Relaxed surfaces of Hf3Zn11 (Cmmm)

Miller indices refer to the conventional cell with roughly a = 4.0 Å, b = 26.9 Å, c = 4.0 Å. A slab's termination, or an adsorbate's site, needn't be the most stable one. Unless it was free, the lattice is the bulk crystal's, which may come from another functional.

A (010) slab (3 Hf and 11 Zn atoms), relaxed in RPBE:
14
Lattice="4.094 0 0 0 4.1574 0 0 0 27.1505" pbc="T T F"
Zn 0 0 7.632
Zn 2.047 2.079 7.65
Hf 2.047 0 9.531
Zn 0 2.079 9.662
Zn 0 0 11.572
Zn 2.047 2.079 11.573
Hf 2.047 0 13.575
Zn 0 2.079 13.575
Zn 0 0 15.578
Zn 2.047 2.079 15.577
Zn 0 2.079 17.488
Hf 2.047 0 17.62
Zn 0 0 19.519
Zn 2.047 2.079 19.5

A (010) slab with H added as an adsorbate (1 H, 12 Hf and 44 Zn atoms), relaxed in RPBE with the first 32 atoms held:
57
Lattice="0 8.3148 0 -8.188 -4.1574 0 0 0 27.1505" pbc="T T F"
Zn -6.141 -2.079 6.4
Zn -4.094 0 6.382
Zn 0 0 6.382
Zn -6.141 2.079 6.4
Zn -2.047 2.079 6.4
Zn -4.094 4.157 6.382
Zn 0 4.157 6.382
Zn -2.047 6.236 6.4
Hf -6.141 0 8.281
Hf -2.047 0 8.281
Hf -6.141 4.157 8.281
Hf -2.047 4.157 8.281
Zn -4.094 -2.079 8.412
Zn -4.094 2.079 8.412
Zn 0 2.079 8.412
Zn 0 6.236 8.412
Zn -6.141 -2.079 10.323
Zn -4.094 0 10.322
Zn 0 0 10.322
Zn -6.141 2.079 10.323
Zn -2.047 2.079 10.323
Zn -4.094 4.157 10.322
Zn 0 4.157 10.322
Zn -2.047 6.236 10.323
Zn -4.094 -2.079 12.325
Hf -6.141 0 12.325
Hf -2.047 0 12.325
Zn -4.094 2.079 12.325
Zn 0 2.079 12.325
Hf -6.141 4.157 12.325
Hf -2.047 4.157 12.325
Zn 0 6.236 12.325
Zn -6.147 -2.076 14.312
Zn -4.065 -0.015 14.347
Zn -0.026 0.005 14.343
Zn -2.028 2.046 14.342
Zn -6.15 2.08 14.305
Zn -4.094 4.166 14.304
Zn -0.001 4.159 14.307
Zn -2.054 6.263 14.333
Zn -8.18 2.074 16.219
Zn -4.099 2.079 16.181
Zn -4.095 -2.056 16.267
Hf -6.156 0.001 16.325
Zn -0.018 2.074 16.277
Hf -6.127 4.163 16.331
Hf -2.047 4.158 16.321
Hf -2.028 -0.034 16.529
Zn -6.11 -2.049 18.208
Zn -6.185 2.096 18.194
Zn -4.116 4.149 18.222
Zn -0.001 4.153 18.215
Zn -2.104 6.043 18.232
Zn -4.209 0.157 18.283
Zn -2.155 2.162 18.253
Zn -8.003 4.243 18.257
H -1.553 -0.549 18.492

A (010) slab with H added as an adsorbate (1 H, 12 Hf and 44 Zn atoms), relaxed in RPBE with the first 32 atoms held:
57
Lattice="0 8.3148 0 -8.188 -4.1574 0 0 0 27.1505" pbc="T T F"
Zn -6.141 -2.079 6.4
Zn -4.094 0 6.382
Zn 0 0 6.382
Zn -6.141 2.079 6.4
Zn -2.047 2.079 6.4
Zn -4.094 4.157 6.382
Zn 0 4.157 6.382
Zn -2.047 6.236 6.4
Hf -6.141 0 8.281
Hf -2.047 0 8.281
Hf -6.141 4.157 8.281
Hf -2.047 4.157 8.281
Zn -4.094 -2.079 8.412
Zn -4.094 2.079 8.412
Zn 0 2.079 8.412
Zn 0 6.236 8.412
Zn -6.141 -2.079 10.323
Zn -4.094 0 10.322
Zn 0 0 10.322
Zn -6.141 2.079 10.323
Zn -2.047 2.079 10.323
Zn -4.094 4.157 10.322
Zn 0 4.157 10.322
Zn -2.047 6.236 10.323
Zn -4.094 -2.079 12.325
Hf -6.141 0 12.325
Hf -2.047 0 12.325
Zn -4.094 2.079 12.325
Zn 0 2.079 12.325
Hf -6.141 4.157 12.325
Hf -2.047 4.157 12.325
Zn 0 6.236 12.325
Zn -6.132 -2.075 14.333
Zn -4.096 -0.004 14.332
Zn -6.142 2.074 14.337
Zn -2.056 2.082 14.333
Zn -4.092 4.154 14.332
Zn 0 4.154 14.341
Zn -2.046 6.231 14.337
Zn 0 8.305 14.324
Zn 0 2.076 16.165
Zn 0 6.237 16.228
Zn -4.096 2.07 16.263
Zn -4.092 6.228 16.263
Hf -6.142 -0.028 16.402
Hf -2.036 0.022 16.368
Hf -2.046 4.129 16.402
Hf -6.152 4.179 16.368
Zn -4.071 -0.006 18.291
Zn -6.164 2.105 18.252
Zn -4.117 4.151 18.291
Zn 0 4.251 18.325
Zn -2.024 6.263 18.252
Zn -6.462 -2.051 18.396
Zn 0 0.094 18.404
Zn -1.726 2.106 18.396
H 0 1.648 19.445

A (010) slab with N added as an adsorbate (12 Hf, 1 N and 44 Zn atoms), relaxed in RPBE with the first 32 atoms held:
57
Lattice="0 8.3148 0 -8.188 -4.1574 0 0 0 27.1505" pbc="T T F"
Zn -6.141 -2.079 6.4
Zn -4.094 0 6.382
Zn 0 0 6.382
Zn -6.141 2.079 6.4
Zn -2.047 2.079 6.4
Zn -4.094 4.157 6.382
Zn 0 4.157 6.382
Zn -2.047 6.236 6.4
Hf -6.141 0 8.281
Hf -2.047 0 8.281
Hf -6.141 4.157 8.281
Hf -2.047 4.157 8.281
Zn -4.094 -2.079 8.412
Zn -4.094 2.079 8.412
Zn 0 2.079 8.412
Zn 0 6.236 8.412
Zn -6.141 -2.079 10.323
Zn -4.094 0 10.322
Zn 0 0 10.322
Zn -6.141 2.079 10.323
Zn -2.047 2.079 10.323
Zn -4.094 4.157 10.322
Zn 0 4.157 10.322
Zn -2.047 6.236 10.323
Zn -4.094 -2.079 12.325
Hf -6.141 0 12.325
Hf -2.047 0 12.325
Zn -4.094 2.079 12.325
Zn 0 2.079 12.325
Hf -6.141 4.157 12.325
Hf -2.047 4.157 12.325
Zn 0 6.236 12.325
Zn -6.141 -2.061 14.316
Zn -4.081 0 14.343
Zn -0.013 0 14.311
Zn -6.141 2.061 14.316
Zn -2.047 2.079 14.332
Zn -4.081 4.157 14.311
Zn -0.013 4.157 14.343
Zn -2.047 6.236 14.332
Zn -4.091 -2.069 16.222
Zn -4.091 2.069 16.222
Zn -0.003 2.088 16.222
Zn -0.003 6.227 16.222
Hf -6.141 0 16.398
Hf -2.005 0 16.387
Hf -6.141 4.157 16.382
Hf -2.089 4.157 16.387
Zn -6.141 -1.985 18.301
Zn -4.074 0 18.259
Zn -0.09 0 18.329
Zn -6.141 1.985 18.302
Zn -2.047 2.079 18.261
Zn -4.004 4.157 18.329
Zn -0.02 4.157 18.259
Zn -2.047 6.236 18.261
N -6.141 4.157 18.467

A (010) slab (12 Hf and 44 Zn atoms), relaxed in RPBE with the first 32 atoms held:
56
Lattice="0 8.3148 0 -8.188 -4.1574 0 0 0 27.1505" pbc="T T F"
Zn -6.141 -2.079 6.4
Zn -4.094 0 6.382
Zn 0 0 6.382
Zn -6.141 2.079 6.4
Zn -2.047 2.079 6.4
Zn -4.094 4.157 6.382
Zn 0 4.157 6.382
Zn -2.047 6.236 6.4
Hf -6.141 0 8.281
Hf -2.047 0 8.281
Hf -6.141 4.157 8.281
Hf -2.047 4.157 8.281
Zn -4.094 -2.079 8.412
Zn -4.094 2.079 8.412
Zn 0 2.079 8.412
Zn 0 6.236 8.412
Zn -6.141 -2.079 10.323
Zn -4.094 0 10.322
Zn 0 0 10.322
Zn -6.141 2.079 10.323
Zn -2.047 2.079 10.323
Zn -4.094 4.157 10.322
Zn 0 4.157 10.322
Zn -2.047 6.236 10.323
Zn -4.094 -2.079 12.325
Hf -6.141 0 12.325
Hf -2.047 0 12.325
Zn -4.094 2.079 12.325
Zn 0 2.079 12.325
Hf -6.141 4.157 12.325
Hf -2.047 4.157 12.325
Zn 0 6.236 12.325
Zn -6.141 -2.078 14.328
Zn -4.094 0 14.327
Zn 0 0 14.327
Zn -6.141 2.078 14.328
Zn -2.047 2.079 14.328
Zn -4.094 4.157 14.327
Zn 0 4.157 14.327
Zn -2.047 6.236 14.328
Zn -4.094 -2.079 16.245
Zn -4.094 2.079 16.245
Zn 0 2.078 16.245
Zn 0 6.236 16.245
Hf -6.141 0 16.379
Hf -2.047 0 16.377
Hf -6.141 4.157 16.375
Hf -2.047 4.157 16.377
Zn -6.141 -2.08 18.256
Zn -4.093 0 18.275
Zn 0.001 0 18.274
Zn -6.141 2.08 18.256
Zn -2.047 2.079 18.256
Zn -4.094 4.157 18.274
Zn -0.001 4.157 18.275
Zn -2.047 6.236 18.256
